Relaxed point defects in Ir2ZnTi (Fm-3m)

Each is one defect in a periodic cell, named by the atoms that it adds and removes. Nearby atoms may have rearranged, and its site needn't be the most stable one. Unless it was free, the lattice is the bulk crystal's, which may come from another functional.

One interstitial H atom (HIr16Ti8Zn8), relaxed in r2SCAN with the lattice free:
33
Lattice="6.0422 0 -6.0422 0.0061 -6.204 6.0483 -6.0545 0 -6.0545" pbc="T T T"
Zn -3.003 0 -9.066
Ti 0.008 0 -9.063
Ir 1.541 -1.553 -7.555
Ir -1.496 -1.534 -7.559
Ti -3 0 -6.055
Zn 0.011 0 -6.052
Zn -3.025 -3.08 -6.03
Ti 0.029 -3.075 -6.035
Zn -6.008 0 -6.03
Ti 3.042 0 -6.043
Ir -1.493 -4.651 -4.548
Ir 1.532 -4.652 -4.532
Ir -4.517 -1.553 -4.538
Ir -1.492 -1.553 -4.522
Ir 4.555 -1.553 -4.542
Ir 1.532 -1.524 -4.532
Zn -6.009 -3.08 -3.046
Ti -3.014 -3.129 -3.036
Zn 0.039 -3.124 -3.04
Ti 3.034 -3.075 -3.029
Zn -3.025 0 -3.047
Ti 0.021 0 -3.022
Ir -4.527 -4.651 -1.515
Ir -1.49 -4.671 -1.511
Ir 1.548 -4.651 -1.507
Ir 4.559 -4.504 -1.505
Ir -1.49 -1.7 -1.511
Ir 1.522 -1.553 -1.509
H -1.49 0 -1.511
Zn -3.019 -3.124 0.018
Ti 0.035 -3.129 0.014
Ir -1.486 -4.651 1.526
Ir 1.538 -4.68 1.516
